Relaxed structures from a DFT study of Al on Si's site at the C core of the Lomer edge dislocation in SiC (F-43m)

They can include metastable forms and reference structures, such as a clean host or a free molecule. Learned potentials proposed many of the starting structures, and made any amorphous part.

The defect in the dipole's cell (AlC280Si279, charge -1), relaxed in r2SCAN:
560
Lattice="15.3561 -15.482 -1.5404 15.3562 15.482 1.5401 0 0 12.3218" pbc="T T T"
Si 15.308 -13.825 -0.005
C 13.914 -12.652 0
C 16.968 -12.722 0
Si 15.747 -9.399 0
Si 18.83 -9.44 0.001
Si 12.738 -9.32 0
Si 9.728 -9.207 0.001
C 20.434 -8.35 0.001
C 14.276 -8.263 0.001
C 17.314 -8.303 0
C 8.186 -8.193 0.001
C 11.27 -8.206 0.001
Si 6.647 -5.162 0
Si 9.725 -5.162 0
Si 12.734 -5.073 0
Si 15.731 -4.989 0
Si 18.822 -4.947 0
Si 21.97 -4.877 0
Si 25.123 -4.884 0.004
C 8.186 -4.178 0
C 5.177 -4.059 0
C 11.196 -4.059 0
C 14.163 -3.906 0
C 17.214 -3.86 0
C 20.339 -3.79 0
C 26.737 -3.807 0.008
C 23.544 -3.694 0
Si 7.035 -1.041 0
Si 9.335 -1.041 0
Si 4.171 -0.677 -0.001
Si 12.195 -0.678 0
Si 1.113 -0.582 -0.004
Si 15.249 -0.583 0
Si 18.355 -0.515 0
Si 28.714 -0.539 -0.004
Si 21.552 -0.364 -0.001
Si 25.54 -0.366 -0.004
C 15.063 -14.905 1.541
Si 14.072 -11.568 1.54
Si 17.121 -11.633 1.54
C 18.761 -10.559 1.54
C 15.664 -10.489 1.54
C 12.677 -10.373 1.54
Si 8.186 -7.182 1.54
Si 11.272 -7.187 1.54
Si 14.287 -7.196 1.54
Si 17.325 -7.193 1.54
Si 20.437 -7.201 1.54
Si 23.544 -7.21 1.541
C 6.639 -6.176 1.541
C 9.734 -6.176 1.541
C 12.777 -6.118 1.541
C 15.787 -6.081 1.54
C 18.867 -6.074 1.54
C 21.989 -6.035 1.54
Si 8.185 -3.175 1.54
Si 5.247 -3.017 1.54
Si 11.123 -3.017 1.54
Si 14.039 -2.822 1.54
Si 17.096 -2.758 1.54
Si 20.258 -2.665 1.54
Si 26.831 -2.673 1.541
Si 23.551 -2.538 1.54
C 6.77 -2.05 1.54
C 9.602 -2.05 1.541
C 3.927 -1.759 1.54
C 12.443 -1.759 1.54
C 15.463 -1.67 1.54
C 18.558 -1.611 1.54
C 21.771 -1.48 1.54
C 25.315 -1.482 1.541
Si 6.232 1.435 1.54
Si 10.138 1.435 1.54
Si 3.043 1.597 1.539
Si 13.326 1.597 1.54
Si 16.417 1.662 1.54
Si 19.439 1.758 1.54
Si 27.647 1.754 1.535
Si 22.257 2.084 1.539
Si 24.835 2.084 1.538
C 8.19 2.409 1.54
C 4.78 2.656 1.54
C 11.594 2.653 1.54
C 14.762 2.756 1.54
C 17.815 2.829 1.54
C 20.702 3.047 1.54
C 26.387 3.05 1.541
C 23.544 3.322 1.54
Si 6.623 5.946 1.541
Si 9.754 5.945 1.54
Si 12.903 6.038 1.54
Si 15.984 6.084 1.54
Si 18.994 6.161 1.54
Si 22.003 6.274 1.54
C 8.188 7.109 1.54
C 11.299 7.126 1.54
C 14.418 7.174 1.54
C 17.455 7.215 1.54
C 20.461 7.274 1.54
Si 18.993 10.411 1.54
Si 12.908 10.53 1.544
Si 15.999 10.488 1.544
C 14.521 11.605 1.549
C 17.565 11.574 1.54
C 28.524 -1.615 1.553
Si 15.308 -13.825 3.086
C 13.914 -12.652 3.081
C 16.968 -12.722 3.081
Si 15.747 -9.399 3.081
Si 18.83 -9.44 3.079
Si 12.738 -9.321 3.08
Si 9.728 -9.207 3.08
C 20.434 -8.351 3.08
C 14.276 -8.263 3.08
C 17.314 -8.303 3.08
C 8.186 -8.194 3.08
C 11.27 -8.206 3.08
Si 6.647 -5.162 3.081
Si 9.725 -5.162 3.081
Si 12.734 -5.073 3.081
Si 15.731 -4.989 3.081
Si 18.822 -4.948 3.081
Si 21.969 -4.879 3.081
Si 25.122 -4.884 3.081
C 8.186 -4.177 3.081
C 5.177 -4.059 3.081
C 11.196 -4.059 3.081
C 14.163 -3.906 3.081
C 17.214 -3.86 3.081
C 20.339 -3.79 3.08
C 26.745 -3.798 3.081
C 23.544 -3.695 3.081
Si 7.034 -1.041 3.08
Si 9.334 -1.04 3.081
Si 4.171 -0.678 3.081
Si 12.195 -0.678 3.081
Si 1.117 -0.585 3.081
Si 15.249 -0.583 3.081
Si 18.355 -0.515 3.081
Si 28.727 -0.521 3.081
Si 21.552 -0.365 3.081
Si 25.539 -0.366 3.08
C 5.896 0.377 3.081
C 10.475 0.376 3.081
C 2.796 0.516 3.081
C 13.574 0.514 3.08
C 16.663 0.576 3.081
C 19.759 0.673 3.081
C 27.325 0.674 3.08
C 22.725 1.069 3.081
C 24.364 1.069 3.081
Si 8.188 3.577 3.08
Si 4.906 3.761 3.08
Si 11.467 3.76 3.08
Si 14.608 3.849 3.08
Si 17.658 3.917 3.08
Si 20.611 4.098 3.08
Si 26.479 4.098 3.08
Si 23.545 4.286 3.081
C 6.597 4.783 3.08
C 9.779 4.781 3.08
C 12.971 4.918 3.08
C 16.067 4.99 3.08
C 19.055 5.106 3.08
C 22.014 5.269 3.08
C 25.074 5.27 3.08
Si 11.296 8.275 3.082
Si 14.406 8.286 3.082
Si 17.445 8.282 3.082
Si 20.458 8.295 3.08
C 9.74 9.439 3.083
C 12.863 9.399 3.083
C 15.946 9.391 3.083
C 18.953 9.363 3.08
Si 14.628 12.719 3.081
Si 17.684 12.66 3.08
C 16.262 13.81 3.08
C 15.062 -14.904 4.625
Si 14.07 -11.57 4.625
Si 17.128 -11.627 4.62
C 18.765 -10.555 4.618
C 15.664 -10.488 4.62
C 12.678 -10.372 4.619
Si 8.187 -7.184 4.621
Si 11.272 -7.188 4.621
Si 14.287 -7.197 4.621
Si 17.326 -7.193 4.621
Si 20.437 -7.202 4.621
Si 23.544 -7.21 4.62
C 6.64 -6.177 4.621
C 9.734 -6.177 4.621
C 12.777 -6.118 4.621
C 15.787 -6.082 4.621
C 18.867 -6.074 4.621
C 21.989 -6.035 4.621
Si 8.185 -3.175 4.621
Si 5.247 -3.017 4.621
Si 11.123 -3.017 4.621
Si 14.039 -2.822 4.621
Si 17.096 -2.759 4.621
Si 20.258 -2.666 4.621
Si 26.831 -2.673 4.62
Si 23.551 -2.538 4.621
C 6.77 -2.05 4.621
C 9.602 -2.05 4.621
C 3.927 -1.759 4.621
C 12.443 -1.759 4.621
C 15.463 -1.67 4.621
C 18.558 -1.611 4.621
C 28.524 -1.615 4.608
C 21.771 -1.48 4.621
C 25.315 -1.482 4.62
Si 6.232 1.435 4.621
Si 10.138 1.435 4.621
Si 3.043 1.597 4.622
Si 13.326 1.597 4.621
Si 16.417 1.662 4.621
Si 19.439 1.758 4.621
Si 27.647 1.754 4.625
Si 22.257 2.084 4.621
Si 24.835 2.084 4.623
C 8.19 2.409 4.621
C 4.78 2.657 4.621
C 11.594 2.653 4.621
C 14.762 2.756 4.621
C 17.815 2.829 4.621
C 20.702 3.047 4.621
C 26.387 3.05 4.62
C 23.544 3.322 4.621
Si 6.623 5.945 4.62
Si 9.753 5.944 4.621
Si 12.903 6.037 4.621
Si 15.985 6.083 4.621
Si 18.995 6.16 4.621
Si 22.003 6.274 4.621
C 8.187 7.107 4.621
C 11.299 7.123 4.621
C 14.418 7.172 4.621
C 17.457 7.212 4.621
C 20.461 7.274 4.621
Si 18.994 10.41 4.621
Si 12.909 10.529 4.621
Si 15.998 10.489 4.621
C 14.515 11.615 4.621
C 17.565 11.574 4.621
Si 15.326 -13.81 6.169
C 13.913 -12.653 6.162
C 16.983 -12.709 6.154
Si 15.747 -9.399 6.161
Si 18.831 -9.44 6.16
Si 12.737 -9.322 6.161
Si 9.729 -9.209 6.161
C 20.435 -8.35 6.161
C 14.277 -8.264 6.161
C 17.315 -8.303 6.161
C 8.187 -8.195 6.161
C 11.27 -8.207 6.161
Si 6.647 -5.162 6.161
Si 9.725 -5.163 6.161
Si 12.734 -5.073 6.161
Si 15.731 -4.99 6.161
Si 18.822 -4.948 6.161
Si 21.97 -4.877 6.161
Si 25.123 -4.884 6.157
C 8.187 -4.178 6.161
C 5.177 -4.06 6.161
C 11.196 -4.06 6.161
C 14.163 -3.907 6.161
C 17.214 -3.86 6.161
C 20.339 -3.79 6.161
C 26.737 -3.807 6.153
C 23.544 -3.694 6.161
Si 7.035 -1.041 6.161
Si 9.334 -1.04 6.161
Si 4.171 -0.677 6.163
Si 12.195 -0.678 6.161
Si 1.113 -0.582 6.166
Si 15.249 -0.583 6.161
Si 18.355 -0.515 6.161
Si 28.714 -0.538 6.166
Si 21.552 -0.364 6.162
Si 25.54 -0.366 6.165
C 5.898 0.377 6.162
C 10.475 0.376 6.161
C 2.797 0.517 6.162
C 13.574 0.514 6.161
C 16.662 0.576 6.161
C 19.759 0.674 6.161
C 27.32 0.671 6.16
C 22.725 1.069 6.162
C 24.363 1.069 6.162
Si 8.189 3.577 6.161
Si 4.909 3.763 6.161
Si 11.467 3.76 6.161
Si 14.608 3.849 6.161
Si 17.658 3.917 6.161
Si 20.61 4.099 6.161
Si 26.478 4.102 6.16
Si 23.545 4.286 6.161
C 6.599 4.784 6.161
C 9.78 4.782 6.161
C 12.971 4.918 6.161
C 16.067 4.99 6.161
C 19.055 5.106 6.161
C 22.014 5.269 6.161
C 25.072 5.273 6.158
Si 11.296 8.275 6.16
Si 14.406 8.286 6.16
Si 17.445 8.282 6.16
Si 20.458 8.295 6.161
C 9.74 9.438 6.159
C 12.863 9.399 6.159
C 15.946 9.391 6.159
C 18.953 9.362 6.161
Si 14.628 12.719 6.161
Si 17.684 12.66 6.162
C 16.262 13.81 6.162
C 28.497 -1.67 7.632
C 15.147 -14.839 7.701
Si 14.072 -11.571 7.701
Si 17.129 -11.628 7.701
C 18.766 -10.555 7.701
C 15.666 -10.488 7.701
C 12.677 -10.373 7.701
Si 8.186 -7.184 7.701
Si 11.272 -7.189 7.701
Si 14.287 -7.198 7.701
Si 17.326 -7.193 7.701
Si 20.438 -7.202 7.701
Si 23.546 -7.207 7.702
C 6.64 -6.177 7.701
C 9.734 -6.177 7.701
C 12.777 -6.119 7.701
C 15.787 -6.082 7.701
C 18.868 -6.074 7.701
C 21.99 -6.034 7.701
Si 8.185 -3.176 7.701
Si 5.246 -3.016 7.701
Si 11.123 -3.018 7.701
Si 14.039 -2.822 7.701
Si 17.096 -2.759 7.701
Si 20.259 -2.665 7.701
Si 26.844 -2.668 7.689
Si 23.559 -2.532 7.702
C 6.77 -2.05 7.701
C 9.603 -2.051 7.701
C 3.927 -1.759 7.702
C 12.444 -1.759 7.701
C 15.463 -1.671 7.701
C 18.557 -1.611 7.701
C 21.77 -1.479 7.702
C 25.315 -1.482 7.701
Si 6.236 1.436 7.702
Si 10.138 1.435 7.702
Si 3.05 1.602 7.702
Si 13.326 1.597 7.701
Si 16.416 1.662 7.701
Si 27.632 1.744 7.719
Si 19.438 1.758 7.701
Si 22.255 2.086 7.701
Si 24.837 2.084 7.707
C 8.192 2.409 7.701
C 4.787 2.659 7.701
C 11.594 2.653 7.702
C 14.761 2.756 7.702
C 17.814 2.829 7.701
C 20.699 3.048 7.701
C 26.384 3.059 7.693
C 23.543 3.322 7.701
Si 6.624 5.946 7.701
Si 9.754 5.945 7.701
Si 12.903 6.039 7.701
Si 15.984 6.084 7.702
Si 18.994 6.161 7.702
Si 22.002 6.273 7.701
C 8.188 7.11 7.701
C 11.299 7.126 7.701
C 14.418 7.174 7.702
C 17.456 7.215 7.702
C 20.461 7.274 7.701
Si 18.993 10.411 7.702
Si 12.908 10.53 7.698
Si 15.999 10.488 7.698
C 14.521 11.605 7.692
C 17.565 11.574 7.702
Si 15.326 -13.809 9.233
C 13.913 -12.653 9.241
C 16.983 -12.708 9.249
Si 15.747 -9.399 9.241
Si 18.831 -9.44 9.242
Si 12.737 -9.322 9.241
Si 9.729 -9.209 9.242
C 20.435 -8.35 9.242
C 14.277 -8.264 9.242
C 17.315 -8.303 9.242
C 8.187 -8.195 9.242
C 11.27 -8.207 9.242
Si 6.646 -5.162 9.241
Si 9.725 -5.163 9.241
Si 12.734 -5.073 9.241
Si 15.731 -4.99 9.241
Si 18.823 -4.947 9.241
Si 21.972 -4.876 9.241
Si 25.129 -4.876 9.241
C 8.186 -4.178 9.241
C 5.176 -4.059 9.242
C 11.196 -4.06 9.242
C 14.163 -3.907 9.241
C 17.214 -3.86 9.241
C 20.34 -3.79 9.241
C 26.746 -3.793 9.241
C 23.546 -3.692 9.241
Si 7.039 -1.041 9.241
Si 9.336 -1.042 9.242
Si 4.182 -0.676 9.242
Si 12.195 -0.678 9.242
Si 1.127 -0.564 9.241
Si 15.248 -0.583 9.241
Si 18.353 -0.515 9.241
Al 28.756 -0.52 9.242
Si 21.549 -0.363 9.241
Si 25.556 -0.348 9.241
C 5.907 0.378 9.242
C 10.476 0.376 9.242
C 2.822 0.521 9.242
C 13.574 0.514 9.242
C 16.661 0.576 9.242
C 19.756 0.674 9.242
C 27.25 0.708 9.241
C 22.716 1.072 9.241
C 24.346 1.065 9.242
Si 8.19 3.578 9.242
Si 4.911 3.764 9.242
Si 11.467 3.761 9.242
Si 14.607 3.85 9.242
Si 17.657 3.918 9.242
Si 20.61 4.099 9.242
Si 26.478 4.097 9.241
Si 23.545 4.286 9.242
C 6.6 4.785 9.242
C 9.78 4.782 9.242
C 12.971 4.919 9.242
C 16.067 4.991 9.242
C 19.054 5.107 9.242
C 22.013 5.269 9.242
C 25.073 5.271 9.241
Si 11.297 8.279 9.241
Si 14.405 8.29 9.241
Si 17.442 8.286 9.242
Si 20.457 8.295 9.242
C 9.743 9.443 9.241
C 12.863 9.403 9.241
C 15.943 9.397 9.242
C 18.953 9.363 9.242
Si 14.609 12.721 9.231
Si 17.679 12.664 9.243
C 16.258 13.814 9.244
C 15.062 -14.904 10.778
Si 14.07 -11.569 10.778
Si 17.128 -11.627 10.783
C 18.765 -10.555 10.784
C 15.664 -10.488 10.782
C 12.678 -10.372 10.783
Si 8.186 -7.184 10.782
Si 11.272 -7.188 10.782
Si 14.287 -7.197 10.782
Si 17.326 -7.193 10.782
Si 20.438 -7.201 10.782
Si 23.546 -7.206 10.782
C 6.64 -6.176 10.782
C 9.734 -6.176 10.782
C 12.777 -6.118 10.782
C 15.787 -6.082 10.782
C 18.867 -6.074 10.782
C 21.99 -6.034 10.782
Si 8.185 -3.176 10.782
Si 5.246 -3.016 10.782
Si 11.123 -3.018 10.782
Si 14.039 -2.822 10.782
Si 17.096 -2.758 10.782
Si 20.259 -2.665 10.781
Si 26.843 -2.668 10.794
Si 23.559 -2.532 10.781
C 6.77 -2.05 10.782
C 9.603 -2.051 10.783
C 3.927 -1.759 10.781
C 12.444 -1.759 10.782
C 15.463 -1.671 10.782
C 18.557 -1.611 10.782
C 21.77 -1.479 10.781
C 25.315 -1.482 10.781
Si 6.236 1.436 10.782
Si 10.138 1.435 10.782
Si 3.05 1.602 10.781
Si 13.326 1.597 10.782
Si 16.416 1.662 10.782
Si 27.632 1.745 10.763
Si 19.438 1.758 10.782
Si 22.255 2.086 10.781
Si 24.836 2.084 10.776
C 8.192 2.409 10.782
C 4.787 2.659 10.782
C 11.594 2.654 10.782
C 14.761 2.756 10.782
C 17.814 2.829 10.782
C 20.699 3.048 10.782
C 26.384 3.059 10.79
C 23.543 3.322 10.782
Si 6.625 5.947 10.782
Si 9.754 5.946 10.782
Si 12.903 6.039 10.782
Si 15.983 6.085 10.782
Si 18.994 6.162 10.782
Si 22.002 6.274 10.782
C 8.189 7.11 10.782
C 11.3 7.127 10.782
C 14.417 7.175 10.782
C 17.455 7.215 10.782
C 20.461 7.274 10.782
Si 18.992 10.412 10.782
Si 12.907 10.537 10.782
Si 15.992 10.497 10.782
C 14.51 11.618 10.782
C 17.563 11.575 10.782
C 28.496 -1.67 10.851
C 5.898 0.377 12.322
C 10.475 0.376 12.322
C 2.797 0.517 12.321
C 13.574 0.514 12.322
C 16.662 0.576 12.322
C 19.759 0.673 12.322
C 27.32 0.67 12.322
C 22.725 1.069 12.321
C 24.363 1.069 12.321
Si 8.189 3.578 12.322
Si 4.909 3.763 12.322
Si 11.467 3.761 12.322
Si 14.607 3.85 12.322
Si 17.658 3.917 12.322
Si 20.61 4.099 12.322
Si 26.478 4.102 12.323
Si 23.545 4.286 12.322
C 6.599 4.784 12.323
C 9.78 4.782 12.322
C 12.971 4.919 12.322
C 16.067 4.991 12.322
C 19.054 5.107 12.322
C 22.013 5.269 12.322
C 25.072 5.274 12.325
Si 11.297 8.278 12.322
Si 14.405 8.29 12.322
Si 17.442 8.286 12.322
Si 20.457 8.295 12.322
C 9.742 9.443 12.322
C 12.863 9.403 12.323
C 15.943 9.397 12.322
C 18.953 9.363 12.322
Si 14.609 12.72 12.332
Si 17.679 12.664 12.32
C 16.257 13.814 12.32
